Relaxed structures from a DFT study of vanadium on Mo's site in free-standing monolayer 2H-MoS2

They can include metastable forms and reference structures, such as a clean host or a free molecule. Learned potentials proposed many of the starting structures, and made any amorphous part.

A slab (Mo80S162V, net moment 1 μB), relaxed in r2SCAN+rVV10:
243
Lattice="28.5506 0 0 -14.2753 24.7256 0 0 0 19" pbc="T T F"
S 3.17 1.83 7.945
S 6.345 1.831 7.946
S 9.517 1.831 7.944
S 12.689 1.831 7.945
S 15.861 1.831 7.945
S 19.034 1.831 7.945
S 22.206 1.831 7.945
S 25.381 1.83 7.946
S -1.586 4.588 7.945
S 1.586 4.587 7.945
S 4.758 4.579 7.945
S 7.931 4.579 7.945
S 11.103 4.579 7.945
S 14.275 4.579 7.945
S 17.448 4.579 7.945
S 20.62 4.579 7.945
S 23.792 4.579 7.945
S -3.173 7.329 7.944
S 0 7.332 7.943
S 3.172 7.328 7.944
S 6.345 7.326 7.945
S 9.517 7.326 7.945
S 12.689 7.326 7.945
S 15.861 7.326 7.945
S 19.034 7.326 7.945
S 22.206 7.326 7.945
S -4.758 10.073 7.945
S -1.586 10.073 7.945
S 1.586 10.073 7.945
S 4.758 10.073 7.945
S 7.931 10.073 7.945
S 11.103 10.073 7.945
S 14.275 10.073 7.945
S 17.448 10.073 7.945
S 20.62 10.073 7.945
S -6.345 12.821 7.945
S -3.172 12.821 7.945
S 0 12.821 7.945
S 3.172 12.821 7.945
S 6.345 12.821 7.945
S 9.517 12.821 7.945
S 12.689 12.821 7.945
S 15.861 12.821 7.945
S 19.034 12.821 7.945
S -7.931 15.568 7.945
S -4.758 15.568 7.945
S -1.586 15.568 7.945
S 1.586 15.568 7.945
S 4.758 15.568 7.945
S 7.931 15.568 7.945
S 11.103 15.568 7.944
S 14.275 15.568 7.945
S 17.448 15.568 7.944
S -9.515 18.314 7.944
S -6.344 18.315 7.944
S -3.172 18.315 7.945
S 0 18.315 7.945
S 3.172 18.315 7.945
S 6.344 18.315 7.944
S 9.515 18.314 7.944
S 12.688 18.315 7.945
S 15.862 18.315 7.946
S -11.096 21.059 7.946
S -7.926 21.06 7.944
S -4.758 21.062 7.944
S -1.586 21.062 7.945
S 1.586 21.062 7.945
S 4.758 21.062 7.945
S 7.926 21.06 7.944
S 11.096 21.059 7.946
S 14.275 21.065 7.945
S -9.51 23.805 7.946
S -6.343 23.809 7.944
S -3.172 23.81 7.945
S 0 23.81 7.945
S 3.172 23.81 7.945
S 6.343 23.809 7.944
S 9.51 23.805 7.945
S 0 1.806 7.986
S -12.711 23.822 7.985
S 12.712 23.823 7.986
V 0.001 -0.001 9.499
Mo 6.349 -0.001 9.5
Mo 9.517 0 9.5
Mo 12.689 0 9.5
Mo 15.861 0 9.5
Mo 19.034 0 9.5
Mo 22.202 -0.001 9.5
Mo 4.756 2.746 9.5
Mo 7.931 2.747 9.5
Mo 11.103 2.747 9.5
Mo 14.275 2.747 9.5
Mo 17.448 2.747 9.5
Mo 20.62 2.747 9.5
Mo 23.795 2.746 9.5
Mo -1.588 2.759 9.5
Mo 1.588 2.757 9.5
Mo -3.174 5.499 9.5
Mo 0 5.502 9.5
Mo 3.173 5.499 9.5
Mo 6.344 5.495 9.5
Mo 9.517 5.495 9.5
Mo 12.689 5.495 9.5
Mo 15.861 5.495 9.5
Mo 19.034 5.495 9.5
Mo 22.206 5.495 9.5
Mo -4.758 8.242 9.5
Mo -1.586 8.244 9.5
Mo 1.586 8.244 9.5
Mo 4.758 8.242 9.5
Mo 7.931 8.242 9.5
Mo 11.103 8.242 9.5
Mo 14.275 8.242 9.5
Mo 17.448 8.242 9.5
Mo 20.62 8.242 9.5
Mo -6.345 10.989 9.5
Mo -3.172 10.989 9.5
Mo 0 10.989 9.5
Mo 3.172 10.989 9.5
Mo 6.345 10.989 9.5
Mo 9.517 10.989 9.5
Mo 12.689 10.989 9.5
Mo 15.861 10.989 9.5
Mo 19.034 10.989 9.5
Mo -7.931 13.736 9.5
Mo -4.758 13.736 9.5
Mo -1.586 13.736 9.5
Mo 1.586 13.736 9.5
Mo 4.758 13.736 9.5
Mo 7.931 13.736 9.5
Mo 11.103 13.736 9.5
Mo 14.275 13.736 9.5
Mo 17.448 13.736 9.5
Mo -9.517 16.484 9.5
Mo -6.345 16.484 9.5
Mo -3.172 16.484 9.5
Mo 0 16.484 9.5
Mo 3.172 16.484 9.5
Mo 6.345 16.484 9.5
Mo 9.517 16.484 9.5
Mo 12.689 16.484 9.5
Mo 15.862 16.484 9.5
Mo -11.1 19.228 9.5
Mo -7.929 19.23 9.5
Mo -4.758 19.231 9.5
Mo -1.586 19.231 9.5
Mo 1.586 19.231 9.5
Mo 4.758 19.231 9.5
Mo 7.929 19.23 9.5
Mo 11.1 19.228 9.5
Mo 14.275 19.234 9.5
Mo -12.682 21.97 9.5
Mo -9.51 21.974 9.5
Mo -6.343 21.977 9.5
Mo -3.172 21.978 9.5
Mo 0 21.978 9.5
Mo 3.172 21.978 9.5
Mo 6.343 21.977 9.5
Mo 9.511 21.974 9.5
Mo 12.681 21.971 9.5
Mo -11.092 24.723 9.5
Mo 11.092 24.721 9.5
S 0 1.806 11.013
S -12.711 23.822 11.014
S 12.712 23.823 11.014
S 3.17 1.83 11.055
S 6.345 1.831 11.055
S 9.517 1.832 11.056
S 12.689 1.831 11.056
S 15.861 1.831 11.056
S 19.034 1.831 11.056
S 22.206 1.831 11.055
S 25.381 1.83 11.054
S -1.586 4.588 11.054
S 1.586 4.587 11.054
S 4.758 4.579 11.055
S 7.931 4.579 11.056
S 11.103 4.579 11.056
S 14.275 4.579 11.056
S 17.448 4.579 11.056
S 20.62 4.579 11.056
S 23.792 4.579 11.055
S -3.173 7.328 11.056
S 0 7.332 11.057
S 3.172 7.328 11.056
S 6.345 7.326 11.056
S 9.517 7.326 11.056
S 12.689 7.326 11.056
S 15.861 7.326 11.056
S 19.034 7.326 11.056
S 22.206 7.326 11.056
S -4.758 10.073 11.056
S -1.586 10.073 11.056
S 1.586 10.073 11.056
S 4.758 10.073 11.056
S 7.931 10.073 11.056
S 11.103 10.073 11.056
S 14.275 10.073 11.056
S 17.448 10.073 11.056
S 20.62 10.073 11.056
S -6.345 12.821 11.056
S -3.172 12.821 11.056
S 0 12.821 11.056
S 3.172 12.821 11.056
S 6.345 12.821 11.056
S 9.517 12.821 11.056
S 12.689 12.821 11.056
S 15.861 12.821 11.056
S 19.034 12.821 11.056
S -7.931 15.568 11.056
S -4.758 15.568 11.056
S -1.586 15.568 11.056
S 1.586 15.568 11.056
S 4.758 15.568 11.056
S 7.931 15.568 11.056
S 11.103 15.568 11.056
S 14.275 15.568 11.056
S 17.448 15.568 11.056
S -9.515 18.314 11.056
S -6.344 18.315 11.056
S -3.172 18.315 11.056
S 0 18.315 11.056
S 3.172 18.315 11.056
S 6.344 18.315 11.056
S 9.515 18.314 11.056
S 12.688 18.315 11.055
S 15.862 18.315 11.055
S -11.096 21.059 11.055
S -7.926 21.06 11.057
S -4.758 21.062 11.056
S -1.586 21.062 11.056
S 1.586 21.062 11.056
S 4.758 21.062 11.056
S 7.926 21.06 11.057
S 11.096 21.059 11.054
S 14.275 21.065 11.055
S -9.511 23.805 11.055
S -6.343 23.809 11.056
S -3.172 23.81 11.056
S 0 23.81 11.056
S 3.172 23.81 11.056
S 6.343 23.809 11.056
S 9.51 23.805 11.054

A slab (Mo35S72V, charge -1), relaxed in rev-vdW-DF2:
108
Lattice="19.0201 0 0 -9.5101 16.4719 0 0 0 19" pbc="T T F"
S 3.167 1.828 7.933
S 6.338 1.827 7.935
S 9.51 1.828 7.933
S 12.683 1.828 7.933
S 15.854 1.828 7.931
S -1.581 4.57 7.931
S 1.58 4.57 7.932
S 4.751 4.574 7.935
S 7.923 4.575 7.934
S 11.096 4.575 7.934
S 14.269 4.575 7.933
S -3.168 7.321 7.933
S 0 7.32 7.933
S 3.168 7.32 7.934
S 6.338 7.321 7.934
S 9.51 7.322 7.934
S 12.681 7.322 7.933
S -4.755 10.068 7.933
S -1.585 10.066 7.933
S 1.585 10.066 7.932
S 4.754 10.068 7.933
S 7.924 10.07 7.934
S 11.096 10.07 7.934
S -6.343 12.818 7.932
S -3.171 12.812 7.933
S 0 12.811 7.932
S 3.171 12.812 7.932
S 6.343 12.818 7.93
S 9.511 12.816 7.931
S -4.762 15.556 7.932
S -1.587 15.555 7.933
S 1.586 15.555 7.932
S 4.762 15.556 7.93
S 0.001 1.785 7.962
S -7.964 15.579 7.962
S 7.965 15.58 7.961
V 0 0 9.5
Mo 3.169 0.002 9.501
Mo 15.852 0.002 9.499
Mo 1.587 2.743 9.501
Mo 4.753 2.744 9.501
Mo 7.924 2.743 9.501
Mo 11.096 2.743 9.5
Mo 14.268 2.744 9.499
Mo 17.434 2.743 9.5
Mo -3.165 5.49 9.5
Mo 0 5.49 9.501
Mo 3.165 5.49 9.501
Mo 6.337 5.49 9.501
Mo 9.51 5.491 9.5
Mo 12.682 5.491 9.5
Mo -4.753 8.237 9.5
Mo -1.584 8.237 9.5
Mo 1.584 8.237 9.501
Mo 4.753 8.237 9.501
Mo 7.924 8.238 9.5
Mo 11.096 8.238 9.5
Mo -6.338 10.986 9.5
Mo -3.169 10.981 9.5
Mo 0 10.981 9.5
Mo 3.169 10.982 9.5
Mo 6.338 10.986 9.5
Mo 9.509 10.984 9.5
Mo -4.756 13.727 9.501
Mo -1.584 13.725 9.5
Mo 1.585 13.725 9.499
Mo 4.756 13.727 9.499
Mo 7.928 13.726 9.499
Mo 11.092 13.726 9.5
Mo -3.173 16.468 9.501
Mo 0 16.469 9.5
Mo 3.173 16.468 9.499
S 0 1.784 11.038
S -7.964 15.579 11.039
S 7.965 15.579 11.038
S 3.166 1.828 11.069
S 6.338 1.827 11.068
S 9.511 1.828 11.067
S 12.683 1.827 11.066
S 15.854 1.828 11.067
S -1.581 4.57 11.069
S 1.58 4.569 11.07
S 4.751 4.574 11.068
S 7.924 4.575 11.067
S 11.097 4.575 11.066
S 14.269 4.575 11.066
S -3.168 7.32 11.067
S 0 7.32 11.068
S 3.167 7.32 11.068
S 6.338 7.322 11.067
S 9.51 7.322 11.067
S 12.682 7.322 11.067
S -4.755 10.068 11.068
S -1.584 10.066 11.068
S 1.585 10.066 11.068
S 4.754 10.069 11.067
S 7.923 10.07 11.066
S 11.096 10.07 11.067
S -6.343 12.818 11.07
S -3.17 12.811 11.068
S 0.001 12.811 11.068
S 3.171 12.812 11.066
S 6.343 12.818 11.068
S 9.51 12.816 11.069
S -4.762 15.556 11.07
S -1.586 15.555 11.068
S 1.587 15.555 11.067
S 4.762 15.556 11.068

A slab (Mo80S162V, charge -1), relaxed in r2SCAN+rVV10:
243
Lattice="28.5506 0 0 -14.2753 24.7256 0 0 0 19" pbc="T T F"
S 3.169 1.829 7.945
S 6.342 1.829 7.947
S 9.517 1.831 7.945
S 12.689 1.831 7.945
S 15.861 1.831 7.945
S 19.034 1.831 7.945
S 22.209 1.829 7.945
S 25.382 1.829 7.943
S -1.582 4.574 7.943
S 1.582 4.573 7.944
S 4.755 4.578 7.947
S 7.93 4.578 7.946
S 11.103 4.579 7.945
S 14.275 4.579 7.945
S 17.448 4.579 7.945
S 20.621 4.578 7.945
S 23.796 4.578 7.945
S -3.171 7.326 7.945
S 0 7.325 7.945
S 3.17 7.325 7.945
S 6.344 7.326 7.945
S 9.517 7.326 7.945
S 12.689 7.326 7.945
S 15.861 7.326 7.945
S 19.034 7.326 7.945
S 22.206 7.326 7.945
S -4.758 10.073 7.945
S -1.586 10.073 7.945
S 1.586 10.073 7.945
S 4.758 10.073 7.945
S 7.931 10.073 7.945
S 11.103 10.073 7.945
S 14.275 10.073 7.945
S 17.448 10.073 7.945
S 20.62 10.073 7.945
S -6.345 12.821 7.945
S -3.172 12.821 7.945
S 0 12.821 7.945
S 3.172 12.821 7.945
S 6.345 12.821 7.945
S 9.517 12.821 7.945
S 12.689 12.821 7.945
S 15.861 12.821 7.945
S 19.034 12.821 7.945
S -7.931 15.568 7.945
S -4.758 15.568 7.945
S -1.586 15.568 7.945
S 1.586 15.568 7.945
S 4.758 15.568 7.945
S 7.931 15.568 7.945
S 11.103 15.568 7.945
S 14.275 15.569 7.945
S 17.448 15.569 7.945
S -9.517 18.317 7.945
S -6.345 18.315 7.945
S -3.172 18.315 7.945
S 0 18.315 7.945
S 3.172 18.315 7.945
S 6.345 18.315 7.945
S 9.516 18.317 7.945
S 12.688 18.319 7.946
S 15.862 18.319 7.946
S -11.106 21.069 7.944
S -7.932 21.063 7.945
S -4.759 21.062 7.944
S -1.586 21.062 7.945
S 1.586 21.062 7.945
S 4.758 21.062 7.945
S 7.932 21.063 7.944
S 11.106 21.069 7.942
S 14.276 21.067 7.943
S -9.524 23.809 7.944
S -6.346 23.809 7.945
S -3.172 23.81 7.945
S 0 23.81 7.945
S 3.172 23.81 7.945
S 6.346 23.809 7.944
S 9.524 23.809 7.942
S 0.001 1.786 7.974
S -12.728 23.832 7.974
S 12.729 23.833 7.973
V 0 0 9.5
Mo 3.171 0.002 9.501
Mo 9.517 -0.001 9.5
Mo 12.689 0 9.5
Mo 15.861 0 9.5
Mo 19.034 0 9.5
Mo 25.38 0.002 9.499
Mo -1.587 2.745 9.5
Mo 1.588 2.744 9.501
Mo 4.756 2.746 9.501
Mo 7.93 2.746 9.501
Mo 11.103 2.747 9.5
Mo 14.275 2.747 9.5
Mo 17.448 2.747 9.5
Mo 20.621 2.746 9.5
Mo 23.795 2.746 9.499
Mo -3.168 5.494 9.5
Mo 0 5.494 9.501
Mo 3.167 5.494 9.501
Mo 6.343 5.495 9.501
Mo 9.517 5.495 9.5
Mo 12.689 5.495 9.5
Mo 15.861 5.495 9.5
Mo 19.034 5.495 9.5
Mo 22.208 5.495 9.5
Mo -4.758 8.242 9.5
Mo -1.586 8.242 9.5
Mo 1.585 8.242 9.5
Mo 4.757 8.242 9.5
Mo 7.931 8.242 9.5
Mo 11.103 8.242 9.5
Mo 14.275 8.242 9.5
Mo 17.448 8.242 9.5
Mo 20.62 8.242 9.5
Mo -6.345 10.989 9.5
Mo -3.172 10.989 9.5
Mo 0 10.989 9.5
Mo 3.172 10.989 9.5
Mo 6.345 10.989 9.5
Mo 9.517 10.989 9.5
Mo 12.689 10.989 9.5
Mo 15.861 10.989 9.5
Mo 19.034 10.989 9.5
Mo -7.931 13.736 9.5
Mo -4.758 13.736 9.5
Mo -1.586 13.736 9.5
Mo 1.586 13.736 9.5
Mo 4.758 13.736 9.5
Mo 7.931 13.736 9.5
Mo 11.103 13.736 9.5
Mo 14.275 13.736 9.5
Mo 17.448 13.736 9.5
Mo -9.516 16.484 9.5
Mo -6.345 16.484 9.5
Mo -3.172 16.484 9.5
Mo 0 16.484 9.5
Mo 3.172 16.484 9.5
Mo 6.345 16.484 9.5
Mo 9.517 16.484 9.5
Mo 12.688 16.485 9.5
Mo 15.862 16.485 9.5
Mo -11.101 19.235 9.5
Mo -7.93 19.231 9.5
Mo -4.758 19.231 9.5
Mo -1.586 19.231 9.5
Mo 1.586 19.231 9.5
Mo 4.758 19.231 9.5
Mo 7.93 19.231 9.5
Mo 11.101 19.236 9.5
Mo 14.275 19.234 9.5
Mo -9.518 21.979 9.501
Mo -6.344 21.977 9.5
Mo -3.172 21.978 9.5
Mo 0 21.978 9.5
Mo 3.172 21.978 9.5
Mo 6.345 21.977 9.5
Mo 9.518 21.979 9.499
Mo 12.693 21.978 9.499
Mo 15.858 21.978 9.5
Mo -7.933 24.722 9.501
Mo 7.934 24.722 9.499
S 0 1.786 11.026
S -12.729 23.832 11.027
S 12.729 23.832 11.026
S 3.169 1.829 11.057
S 6.342 1.829 11.056
S 9.517 1.831 11.055
S 12.689 1.831 11.056
S 15.861 1.831 11.056
S 19.034 1.831 11.056
S 22.209 1.829 11.054
S 25.382 1.829 11.055
S -1.582 4.573 11.057
S 1.581 4.573 11.058
S 4.755 4.578 11.056
S 7.93 4.578 11.055
S 11.103 4.579 11.056
S 14.275 4.579 11.056
S 17.448 4.579 11.056
S 20.621 4.578 11.055
S 23.796 4.578 11.054
S -3.171 7.326 11.056
S 0 7.325 11.056
S 3.17 7.325 11.056
S 6.344 7.326 11.056
S 9.517 7.326 11.056
S 12.689 7.326 11.056
S 15.861 7.326 11.056
S 19.034 7.326 11.056
S 22.206 7.326 11.056
S -4.758 10.073 11.056
S -1.586 10.073 11.056
S 1.586 10.073 11.056
S 4.758 10.073 11.056
S 7.931 10.073 11.056
S 11.103 10.073 11.056
S 14.275 10.073 11.056
S 17.448 10.073 11.056
S 20.62 10.073 11.056
S -6.345 12.821 11.056
S -3.172 12.821 11.056
S 0 12.821 11.056
S 3.172 12.821 11.056
S 6.345 12.821 11.056
S 9.517 12.821 11.056
S 12.689 12.821 11.056
S 15.861 12.821 11.056
S 19.034 12.821 11.056
S -7.931 15.568 11.056
S -4.758 15.568 11.056
S -1.586 15.568 11.056
S 1.586 15.568 11.056
S 4.758 15.568 11.056
S 7.931 15.568 11.056
S 11.103 15.568 11.056
S 14.275 15.569 11.055
S 17.448 15.568 11.055
S -9.517 18.317 11.056
S -6.344 18.315 11.056
S -3.172 18.315 11.056
S 0 18.315 11.056
S 3.172 18.315 11.056
S 6.345 18.315 11.056
S 9.516 18.317 11.055
S 12.688 18.319 11.054
S 15.862 18.319 11.055
S -11.106 21.069 11.058
S -7.931 21.063 11.056
S -4.758 21.062 11.056
S -1.586 21.062 11.056
S 1.586 21.062 11.056
S 4.758 21.062 11.056
S 7.932 21.063 11.054
S 11.106 21.069 11.056
S 14.275 21.067 11.057
S -9.524 23.809 11.058
S -6.345 23.808 11.056
S -3.172 23.81 11.056
S 0 23.81 11.056
S 3.172 23.81 11.056
S 6.346 23.809 11.055
S 9.524 23.809 11.056
